Relaxed structures from a DFT study of CH3NH2 adsorbed on Mo/Si-terminated tetragonal MoSi2(110)

They can include metastable forms and reference structures, such as a clean host or a free molecule. Learned potentials proposed many of the starting structures, and made any amorphous part.

A slab (CH5Mo28NSi56), relaxed in rev-vdW-DF2 with the first 42 atoms held:
91
Lattice="12.0174 0 0 -6.0044 10.4182 0 0 0 25" pbc="T T F"
Si 10.746 0.245 6
Mo 8.155 0.744 6
Si 5.564 1.243 6
Si 3.021 1.733 6
Mo 0.43 2.232 6
Si 9.857 2.732 6
Si 7.314 3.222 6
Mo 4.723 3.721 6
Si 2.132 4.22 6
Si -0.411 4.71 6
Mo -3.002 5.209 6
Si 6.424 5.708 6
Si 3.881 6.198 6
Mo 1.29 6.697 6
Si -1.301 7.197 6
Si -3.844 7.686 6
Mo 5.583 8.186 6
Si 2.992 8.685 6
Si 0.449 9.175 6
Mo -2.142 9.674 6
Si -4.733 10.173 6
Mo 0 0 8.274
Si 9.426 0.499 8.274
Si 6.884 0.989 8.274
Mo 4.293 1.488 8.274
Si 1.702 1.988 8.274
Si -0.841 2.477 8.274
Mo 8.585 2.977 8.274
Si 5.994 3.476 8.274
Si 3.451 3.966 8.274
Mo 0.86 4.465 8.274
Si -1.731 4.964 8.274
Si 7.744 5.454 8.274
Mo 5.153 5.953 8.274
Si 2.562 6.452 8.274
Si 0.019 6.942 8.274
Mo -2.572 7.441 8.274
Si 6.854 7.941 8.274
Si 4.312 8.431 8.274
Mo 1.721 8.93 8.274
Si -0.871 9.429 8.274
Si -3.413 9.919 8.274
Mo 8.153 0.744 10.518
Mo 0.428 2.218 10.532
Mo 4.721 3.719 10.514
Mo -3.003 5.209 10.514
Mo 1.291 6.699 10.514
Mo 5.587 8.2 10.532
Mo -2.139 9.674 10.516
Si 10.745 0.245 10.581
Si 5.566 1.244 10.569
Si 3.023 1.734 10.569
Si 9.854 2.732 10.567
Si 7.312 3.223 10.569
Si 2.132 4.221 10.567
Si -0.411 4.712 10.566
Si 6.424 5.707 10.567
Si 3.88 6.196 10.566
Si -1.3 7.196 10.568
Si -3.842 7.686 10.568
Si 2.989 8.685 10.567
Si 0.447 9.174 10.571
Si -4.731 10.173 10.574
Mo 4.294 1.491 12.72
Mo 8.586 2.981 12.721
Mo 0.86 4.468 12.716
Mo 5.15 5.948 12.715
Mo -2.572 7.441 12.719
Mo 1.721 8.925 12.722
Si 9.382 0.504 12.816
Si 6.905 0.986 12.833
Si 1.687 2.009 12.828
Si -0.823 2.508 12.812
Si 5.971 3.477 12.823
Si 3.474 3.963 12.828
Si -1.755 4.969 12.827
Si 7.766 5.454 12.829
Si 2.537 6.45 12.826
Si 0.041 6.942 12.821
Si 6.83 7.918 12.824
Si 4.32 8.401 12.815
Si -0.896 9.432 12.837
Si -3.374 9.917 12.806
Mo 6.012 10.416 12.796
N 11.908 0.034 15.123
H -0.338 1.006 15.358
H 5.078 9.897 15.369
H 1.918 0.198 15.693
H -4.739 8.961 15.712
C -4.965 10.009 15.948
H -5.174 10.105 17.025

A slab (CH5Mo28NSi56), relaxed in rev-vdW-DF2 with the first 42 atoms held:
91
Lattice="12.0174 0 0 -6.0044 10.4182 0 0 0 25" pbc="T T F"
Si 10.746 0.245 6
Mo 8.155 0.744 6
Si 5.564 1.243 6
Si 3.021 1.733 6
Mo 0.43 2.232 6
Si 9.857 2.732 6
Si 7.314 3.222 6
Mo 4.723 3.721 6
Si 2.132 4.22 6
Si -0.411 4.71 6
Mo -3.002 5.209 6
Si 6.424 5.708 6
Si 3.881 6.198 6
Mo 1.29 6.697 6
Si -1.301 7.197 6
Si -3.844 7.686 6
Mo 5.583 8.186 6
Si 2.992 8.685 6
Si 0.449 9.175 6
Mo -2.142 9.674 6
Si -4.733 10.173 6
Mo 0 0 8.274
Si 9.426 0.499 8.274
Si 6.884 0.989 8.274
Mo 4.293 1.488 8.274
Si 1.702 1.988 8.274
Si -0.841 2.477 8.274
Mo 8.585 2.977 8.274
Si 5.994 3.476 8.274
Si 3.451 3.966 8.274
Mo 0.86 4.465 8.274
Si -1.731 4.964 8.274
Si 7.744 5.454 8.274
Mo 5.153 5.953 8.274
Si 2.562 6.452 8.274
Si 0.019 6.942 8.274
Mo -2.572 7.441 8.274
Si 6.854 7.941 8.274
Si 4.312 8.431 8.274
Mo 1.721 8.93 8.274
Si -0.871 9.429 8.274
Si -3.413 9.919 8.274
Mo 8.151 0.73 10.532
Mo 0.43 2.231 10.513
Mo 4.723 3.72 10.514
Mo -3.001 5.211 10.514
Mo 1.293 6.712 10.532
Mo 5.585 8.186 10.518
Mo -2.144 9.674 10.515
Si 10.749 0.245 10.566
Si 5.563 1.244 10.569
Si 3.02 1.733 10.568
Si 9.858 2.734 10.566
Si 7.314 3.223 10.567
Si 2.132 4.217 10.566
Si -0.412 4.709 10.566
Si 6.426 5.707 10.569
Si 3.884 6.198 10.567
Si -1.302 7.196 10.569
Si -3.845 7.686 10.569
Si 2.993 8.685 10.581
Si 0.447 9.175 10.574
Si -4.731 10.174 10.571
Mo 0.001 0.006 12.722
Mo 4.292 1.489 12.72
Mo 8.588 2.981 12.716
Mo 0.861 4.46 12.715
Mo 5.152 5.949 12.722
Mo -2.574 7.439 12.72
Si 9.419 0.529 12.812
Si 6.908 1.011 12.828
Si 1.68 1.987 12.821
Si -0.816 2.48 12.826
Si 5.971 3.475 12.829
Si 3.476 3.961 12.827
Si -1.754 4.966 12.828
Si 7.767 5.453 12.823
Si 2.543 6.421 12.814
Si 0.035 6.92 12.827
Si 6.833 7.944 12.833
Si 4.356 8.427 12.817
Mo 1.722 8.929 12.796
Si -0.91 9.431 12.805
Si -3.388 9.916 12.837
N 1.832 8.912 15.124
H 2.251 8.008 15.364
H 2.53 9.623 15.365
H -0.119 8.346 15.701
H 0.183 10.099 15.7
C 0.618 9.121 15.947
H 0.842 9.083 17.024

A slab (CH5Mo28NSi56), relaxed in rev-vdW-DF2 with the first 42 atoms held:
91
Lattice="12.0174 0 0 -6.0044 10.4182 0 0 0 25" pbc="T T F"
Si 10.746 0.245 6
Mo 8.155 0.744 6
Si 5.564 1.243 6
Si 3.021 1.733 6
Mo 0.43 2.232 6
Si 9.857 2.732 6
Si 7.314 3.222 6
Mo 4.723 3.721 6
Si 2.132 4.22 6
Si -0.411 4.71 6
Mo -3.002 5.209 6
Si 6.424 5.708 6
Si 3.881 6.198 6
Mo 1.29 6.697 6
Si -1.301 7.197 6
Si -3.844 7.686 6
Mo 5.583 8.186 6
Si 2.992 8.685 6
Si 0.449 9.175 6
Mo -2.142 9.674 6
Si -4.733 10.173 6
Mo 0 0 8.274
Si 9.426 0.499 8.274
Si 6.884 0.989 8.274
Mo 4.293 1.488 8.274
Si 1.702 1.988 8.274
Si -0.841 2.477 8.274
Mo 8.585 2.977 8.274
Si 5.994 3.476 8.274
Si 3.451 3.966 8.274
Mo 0.86 4.465 8.274
Si -1.731 4.964 8.274
Si 7.744 5.454 8.274
Mo 5.153 5.953 8.274
Si 2.562 6.452 8.274
Si 0.019 6.942 8.274
Mo -2.572 7.441 8.274
Si 6.854 7.941 8.274
Si 4.312 8.431 8.274
Mo 1.721 8.93 8.274
Si -0.871 9.429 8.274
Si -3.413 9.919 8.274
Mo 8.153 0.744 10.516
Mo 0.427 2.219 10.532
Mo 4.722 3.719 10.513
Mo -3.002 5.209 10.514
Mo 1.292 6.7 10.514
Mo 5.585 8.2 10.532
Mo -2.14 9.675 10.518
Si 10.744 0.245 10.574
Si 5.566 1.244 10.571
Si 3.024 1.734 10.567
Si 9.855 2.732 10.569
Si 7.313 3.222 10.568
Si 2.133 4.223 10.566
Si -0.411 4.712 10.567
Si 6.425 5.706 10.566
Si 3.881 6.197 10.567
Si -1.299 7.196 10.569
Si -3.841 7.687 10.567
Si 2.99 8.684 10.569
Si 0.448 9.175 10.569
Si -4.732 10.174 10.581
Mo 4.293 1.494 12.722
Mo 8.584 2.978 12.719
Mo 0.863 4.471 12.715
Mo 5.153 5.95 12.716
Mo -2.573 7.438 12.721
Mo 1.719 8.927 12.72
Mo 0.001 0.002 12.796
Si 9.387 0.502 12.806
Si 6.908 0.987 12.837
Si 1.693 2.018 12.814
Si -0.817 2.501 12.825
Si 5.972 3.476 12.821
Si 3.477 3.968 12.826
Si -1.754 4.964 12.829
Si 7.769 5.45 12.827
Si 2.539 6.455 12.828
Si 0.042 6.942 12.822
Si 6.836 7.911 12.813
Si 4.327 8.409 12.829
Si -0.892 9.432 12.832
Si -3.37 9.915 12.817
N -5.903 10.392 15.124
H 0.9 0.568 15.37
H 6.387 9.433 15.364
H 10.673 1.402 15.699
H 4.095 10.136 15.688
C 10.948 0.367 15.943
H 11.158 0.289 17.021

A slab (CH5Mo28NSi56), relaxed in rev-vdW-DF2 with the first 42 atoms held:
91
Lattice="12.0174 0 0 -6.0044 10.4182 0 0 0 25" pbc="T T F"
Si 10.746 0.245 6
Mo 8.155 0.744 6
Si 5.564 1.243 6
Si 3.021 1.733 6
Mo 0.43 2.232 6
Si 9.857 2.732 6
Si 7.314 3.222 6
Mo 4.723 3.721 6
Si 2.132 4.22 6
Si -0.411 4.71 6
Mo -3.002 5.209 6
Si 6.424 5.708 6
Si 3.881 6.198 6
Mo 1.29 6.697 6
Si -1.301 7.197 6
Si -3.844 7.686 6
Mo 5.583 8.186 6
Si 2.992 8.685 6
Si 0.449 9.175 6
Mo -2.142 9.674 6
Si -4.733 10.173 6
Mo 0 0 8.274
Si 9.426 0.499 8.274
Si 6.884 0.989 8.274
Mo 4.293 1.488 8.274
Si 1.702 1.988 8.274
Si -0.841 2.477 8.274
Mo 8.585 2.977 8.274
Si 5.994 3.476 8.274
Si 3.451 3.966 8.274
Mo 0.86 4.465 8.274
Si -1.731 4.964 8.274
Si 7.744 5.454 8.274
Mo 5.153 5.953 8.274
Si 2.562 6.452 8.274
Si 0.019 6.942 8.274
Mo -2.572 7.441 8.274
Si 6.854 7.941 8.274
Si 4.312 8.431 8.274
Mo 1.721 8.93 8.274
Si -0.871 9.429 8.274
Si -3.413 9.919 8.274
Mo 8.151 0.73 10.532
Mo 0.43 2.231 10.513
Mo 4.723 3.72 10.514
Mo -3.001 5.211 10.514
Mo 1.293 6.711 10.532
Mo 5.584 8.186 10.518
Mo -2.144 9.674 10.515
Si 10.749 0.245 10.566
Si 5.563 1.244 10.569
Si 3.02 1.733 10.568
Si 9.857 2.734 10.566
Si 7.314 3.223 10.567
Si 2.132 4.217 10.566
Si -0.412 4.708 10.566
Si 6.425 5.707 10.569
Si 3.884 6.198 10.567
Si -1.302 7.196 10.568
Si -3.845 7.686 10.569
Si 2.993 8.685 10.581
Si 0.447 9.175 10.573
Si -4.731 10.174 10.571
Mo 0.001 0.006 12.722
Mo 4.292 1.489 12.72
Mo 8.588 2.981 12.716
Mo 0.86 4.46 12.715
Mo 5.152 5.949 12.722
Mo -2.574 7.438 12.72
Si 9.419 0.528 12.812
Si 6.907 1.011 12.829
Si 1.68 1.987 12.821
Si -0.816 2.479 12.826
Si 5.971 3.475 12.829
Si 3.476 3.961 12.827
Si -1.754 4.966 12.829
Si 7.767 5.453 12.823
Si 2.542 6.421 12.815
Si 0.034 6.919 12.825
Si 6.832 7.944 12.833
Si 4.355 8.427 12.817
Mo 1.721 8.928 12.796
Si -0.91 9.431 12.805
Si -3.388 9.916 12.836
N 1.828 8.915 15.124
H 2.31 8.043 15.365
H 2.473 9.674 15.366
H -0.08 8.212 15.698
H 0.099 9.982 15.697
C 0.601 9.038 15.945
H 0.826 9.016 17.023

A slab (CH5Mo28NSi56), relaxed in rev-vdW-DF2 with the first 42 atoms held:
91
Lattice="12.0174 0 0 -6.0044 10.4182 0 0 0 25" pbc="T T F"
Si 10.746 0.245 6
Mo 8.155 0.744 6
Si 5.564 1.243 6
Si 3.021 1.733 6
Mo 0.43 2.232 6
Si 9.857 2.732 6
Si 7.314 3.222 6
Mo 4.723 3.721 6
Si 2.132 4.22 6
Si -0.411 4.71 6
Mo -3.002 5.209 6
Si 6.424 5.708 6
Si 3.881 6.198 6
Mo 1.29 6.697 6
Si -1.301 7.197 6
Si -3.844 7.686 6
Mo 5.583 8.186 6
Si 2.992 8.685 6
Si 0.449 9.175 6
Mo -2.142 9.674 6
Si -4.733 10.173 6
Mo 0 0 8.274
Si 9.426 0.499 8.274
Si 6.884 0.989 8.274
Mo 4.293 1.488 8.274
Si 1.702 1.988 8.274
Si -0.841 2.477 8.274
Mo 8.585 2.977 8.274
Si 5.994 3.476 8.274
Si 3.451 3.966 8.274
Mo 0.86 4.465 8.274
Si -1.731 4.964 8.274
Si 7.744 5.454 8.274
Mo 5.153 5.953 8.274
Si 2.562 6.452 8.274
Si 0.019 6.942 8.274
Mo -2.572 7.441 8.274
Si 6.854 7.941 8.274
Si 4.312 8.431 8.274
Mo 1.721 8.93 8.274
Si -0.871 9.429 8.274
Si -3.413 9.919 8.274
Mo 8.152 0.73 10.532
Mo 0.429 2.23 10.514
Mo 4.722 3.721 10.514
Mo -3.002 5.211 10.513
Mo 1.294 6.711 10.532
Mo 5.585 8.186 10.515
Mo -2.143 9.674 10.518
Si 10.747 0.246 10.569
Si 5.561 1.244 10.567
Si 3.02 1.734 10.569
Si 9.857 2.733 10.567
Si 7.313 3.224 10.566
Si 2.131 4.218 10.567
Si -0.412 4.707 10.566
Si 6.425 5.708 10.568
Si 3.882 6.198 10.569
Si -1.304 7.196 10.566
Si -3.845 7.686 10.571
Si 2.994 8.685 10.573
Si 0.448 9.175 10.581
Si -4.731 10.174 10.569
Mo 0.002 0.003 12.72
Mo 4.293 1.492 12.721
Mo 8.585 2.981 12.716
Mo 0.858 4.46 12.716
Mo 5.153 5.952 12.719
Mo -2.572 7.436 12.722
Si 9.411 0.521 12.828
Si 6.902 1.02 12.813
Si 1.678 1.988 12.823
Si -0.818 2.475 12.828
Si 5.969 3.481 12.827
Si 3.474 3.966 12.829
Si -1.756 4.962 12.826
Si 7.766 5.454 12.821
Si 2.537 6.429 12.827
Si 0.027 6.912 12.813
Si 6.829 7.944 12.837
Si 4.351 8.428 12.805
Mo 1.719 8.929 12.796
Si -0.914 9.433 12.817
Si -3.392 9.916 12.832
N 1.613 8.951 15.123
H 0.869 8.289 15.368
H 1.256 9.882 15.363
H 3.176 7.655 15.702
H 3.6 9.383 15.693
C 2.811 8.662 15.945
H 2.593 8.721 17.023
